Relaxed structures: FrCdCl3

In FrCdCl3, one Cl atom in 18 was replaced by S, Se or Te. All runs used one cell of 30 atoms, in which the atoms and the lattice relaxed.

FrCdCl3 (P63/mmc), relaxed in r2SCAN (VASP):
{"group": "P6_3/mmc", "cell": {"a": 7.46, "c": 6.502}, "sites": [["Cd", "2a", 0, 0, 0], ["Cl", "6h", 0.1617, 0.3234, 0.75], ["Fr", "2c", "1/3", "2/3", 0.25]]}

FrCdCl3 (P63/mmc), relaxed in PBEsol (VASP):
{"group": "P6_3/mmc", "cell": {"a": 7.348, "c": 6.454}, "sites": [["Cd", "2a", 0, 0, 0], ["Cl", "6h", 0.163, 0.3261, 0.75], ["Fr", "2c", "1/3", "2/3", 0.25]]}

S substituting for Cl in FrCdCl3 (P63/mmc), 1 in 18, spin-polarized, relaxed in r2SCAN (VASP):
30
Lattice="3.7609 -6.4308 -6.51 -7.5169 0 -6.5072 3.7609 6.4308 -6.51" pbc="T T T"
Cd 0.022 0.026 -16.275
Cl 0.024 -2.068 -14.667
Cl -1.794 1.063 -14.64
Cl 1.815 1.087 -14.641
Cd 0.021 0.006 -13.013
Fr 0.018 -4.306 -11.454
Cl -3.756 -4.326 -11.39
Cl -1.818 -1.06 -11.443
Cl 1.843 -1.057 -11.428
Cl 5.711 -1.027 -11.379
Fr -3.756 2.124 -11.39
Cl -1.945 5.404 -11.404
Cl 0.001 2.052 -11.344
Fr 3.747 2.124 -11.328
Cd 0.003 -0.054 -9.751
Cl 1.951 -5.344 -8.142
Fr -3.846 -2.11 -8.136
S 0.002 -2.108 -8.136
Fr 3.85 -2.11 -8.137
Cl -1.85 1.033 -8.14
Cl 1.855 1.033 -8.132
Cl -5.719 1.063 -8.14
Fr 0.002 4.279 -8.136
Cl 3.741 4.363 -8.116
Cd 3.743 -6.405 -6.508
Cd 0.001 -0.054 -6.521
Cl 0.003 2.052 -4.929
Cl -1.839 -1.057 -4.845
Cl 1.822 -1.06 -4.829
Cd -0.017 0.006 -3.259

S substituting for Cl in FrCdCl3 (P63/mmc), 1 in 18, spin-polarized, relaxed in PBEsol (VASP):
30
Lattice="3.7066 -6.3029 -6.4597 -7.4077 0 -6.4566 3.7066 6.3029 -6.4597" pbc="T T T"
Cd 0.025 0.036 -16.15
Cl 0.032 -2.041 -14.564
Cl -1.778 1.061 -14.525
Cl 1.801 1.105 -14.525
Cd 0.025 0.01 -12.913
Fr 0.021 -4.221 -11.358
Cl -1.806 -1.06 -11.371
Cl 1.837 -1.056 -11.356
Cl -3.702 -4.21 -11.302
Cl 5.613 -1.013 -11.291
Fr -3.702 2.074 -11.302
Cl -1.902 5.29 -11.315
Cl -0.001 2.021 -11.234
Fr 3.69 2.082 -11.249
Cd 0.005 -0.078 -9.672
Cl 1.91 -5.198 -8.082
Fr -3.802 -2.059 -8.071
S 0.002 -2.099 -8.073
Fr 3.806 -2.059 -8.076
Cl -1.845 1.013 -8.076
Cl 1.85 1.013 -8.071
Cl -5.625 1.061 -8.079
Fr 0.002 4.193 -8.073
Cl 3.679 4.261 -8.042
Cd 3.687 -6.267 -6.456
Cd 0 -0.078 -6.474
Cl 0.005 2.021 -4.912
Cl -1.832 -1.056 -4.791
Cl 1.811 -1.06 -4.776
Cd -0.02 0.01 -3.234

Se substituting for Cl in FrCdCl3 (P63/mmc), 1 in 18, spin-polarized, relaxed in r2SCAN (VASP):
30
Lattice="3.7738 -6.4382 -6.5272 -7.5358 0 -6.5205 3.7738 6.4382 -6.5272" pbc="T T T"
Cd 0.032 0.032 -16.318
Cl 0.035 -2.064 -14.71
Cl -1.787 1.07 -14.677
Cl 1.814 1.088 -14.68
Cd 0.031 0.014 -13.047
Fr 0.026 -4.314 -11.569
Cl -1.816 -1.051 -11.494
Cl 1.855 -1.048 -11.469
Cl -3.763 -4.328 -11.416
Cl 5.736 -1.021 -11.403
Fr -3.763 2.129 -11.416
Cl 0.006 2.053 -11.363
Cl -1.952 5.417 -11.437
Fr 3.757 2.124 -11.271
Cd 0.006 -0.056 -9.778
Cl 1.97 -5.35 -8.16
Se 0.005 -2.234 -8.156
Fr -3.883 -2.102 -8.157
Fr 3.893 -2.102 -8.155
Cl -1.849 1.034 -8.165
Cl -5.739 1.07 -8.156
Fr 0.005 4.287 -8.156
Cl 1.859 1.034 -8.148
Cl 3.748 4.375 -8.129
Cd 3.751 -6.406 -6.522
Cd 0.004 -0.056 -6.534
Cl 0.004 2.053 -4.949
Cl 1.826 -1.051 -4.818
Cl -1.845 -1.048 -4.844
Cd -0.021 0.014 -3.265

Se substituting for Cl in FrCdCl3 (P63/mmc), 1 in 18, spin-polarized, relaxed in PBEsol (VASP):
30
Lattice="3.7214 -6.3049 -6.4752 -7.435 0 -6.4707 3.7214 6.3049 -6.4752" pbc="T T T"
Cd 0.032 0.048 -16.191
Cl 0.047 -2.03 -14.604
Cl -1.776 1.071 -14.56
Cl 1.795 1.116 -14.56
Cd 0.031 0.023 -12.941
Fr 0.03 -4.231 -11.47
Cl -1.807 -1.052 -11.42
Cl 1.846 -1.048 -11.396
Cl -3.714 -4.202 -11.328
Cl 5.642 -1.003 -11.311
Fr -3.714 2.076 -11.328
Cl -1.914 5.302 -11.348
Cl -0.001 2.02 -11.248
Fr 3.698 2.074 -11.189
Cd 0.006 -0.094 -9.693
Cl 1.933 -5.189 -8.1
Se 0.003 -2.249 -8.092
Fr -3.859 -2.044 -8.092
Fr 3.866 -2.044 -8.092
Cl -1.843 1.008 -8.098
Cl 1.85 1.008 -8.087
Cl -5.652 1.071 -8.095
Fr 0.003 4.199 -8.092
Cl 3.681 4.275 -8.056
Cd 3.696 -6.257 -6.469
Cd 0.001 -0.094 -6.491
Cl 0.008 2.02 -4.937
Cl 1.813 -1.052 -4.764
Cl -1.84 -1.048 -4.788
Cd -0.024 0.023 -3.243

Te substituting for Cl in FrCdCl3 (P63/mmc), 1 in 18, spin-polarized, relaxed in r2SCAN (VASP):
30
Lattice="3.8005 -6.4591 -6.5633 -7.5949 0 -6.5599 3.8005 6.4591 -6.5633" pbc="T T T"
Cd 0.023 0.034 -16.419
Cl 0.032 -2.06 -14.813
Cl -1.793 1.076 -14.76
Cl 1.787 1.072 -14.772
Cd 0.027 0.015 -13.124
Fr 0.029 -4.341 -11.781
Cl -1.831 -1.039 -11.597
Cl 1.865 -1.031 -11.565
Cl -3.795 -4.342 -11.483
Cl 5.785 -1.017 -11.456
Fr -3.795 2.133 -11.483
Cl -1.98 5.442 -11.513
Cl 0.006 2.054 -11.422
Fr 3.777 2.118 -11.188
Cd 0.007 -0.041 -9.841
Cl 2.018 -5.388 -8.196
Te 0.003 -2.397 -8.203
Fr -3.978 -2.093 -8.212
Fr 3.983 -2.093 -8.193
Cl -5.797 1.076 -8.205
Cl -1.858 1.056 -8.223
Cl 1.863 1.056 -8.183
Fr 0.003 4.316 -8.203
Cl 3.774 4.399 -8.156
Cd -0.002 -0.041 -6.565
Cd 3.783 -6.425 -6.549
Cl -0.001 2.054 -4.984
Cl -1.86 -1.031 -4.841
Cl 1.836 -1.039 -4.808
Cd -0.022 0.015 -3.282

Te substituting for Cl in FrCdCl3 (P63/mmc), 1 in 18, spin-polarized, relaxed in PBEsol (VASP):
30
Lattice="3.7418 -6.3339 -6.511 -7.4771 0 -6.5072 3.7418 6.3339 -6.511" pbc="T T T"
Cd 0.029 0.048 -16.29
Cl 0.048 -2.03 -14.698
Cl -1.774 1.078 -14.641
Cl 1.775 1.098 -14.649
Cd 0.032 0.026 -13.013
Fr 0.04 -4.25 -11.711
Cl -1.815 -1.038 -11.519
Cl 1.859 -1.026 -11.482
Cl -3.736 -4.227 -11.391
Cl 5.68 -0.998 -11.362
Fr -3.736 2.085 -11.391
Cl -1.932 5.336 -11.423
Cl -0.001 2.02 -11.301
Fr 3.708 2.084 -11.075
Cd 0.007 -0.083 -9.751
Fr -3.928 -2.04 -8.151
Cl -1.849 1.029 -8.154
Cl 1.973 -5.236 -8.136
Te 0.003 -2.418 -8.137
Fr 3.934 -2.04 -8.123
Cl 1.854 1.029 -8.12
Cl -5.697 1.078 -8.14
Fr 0.003 4.226 -8.137
Cl 3.699 4.304 -8.087
Cd 3.718 -6.286 -6.496
Cd -0.001 -0.083 -6.524
Cl 0.006 2.02 -4.974
Cl -1.853 -1.026 -4.792
Cl 1.82 -1.038 -4.755
Cd -0.026 0.026 -3.261
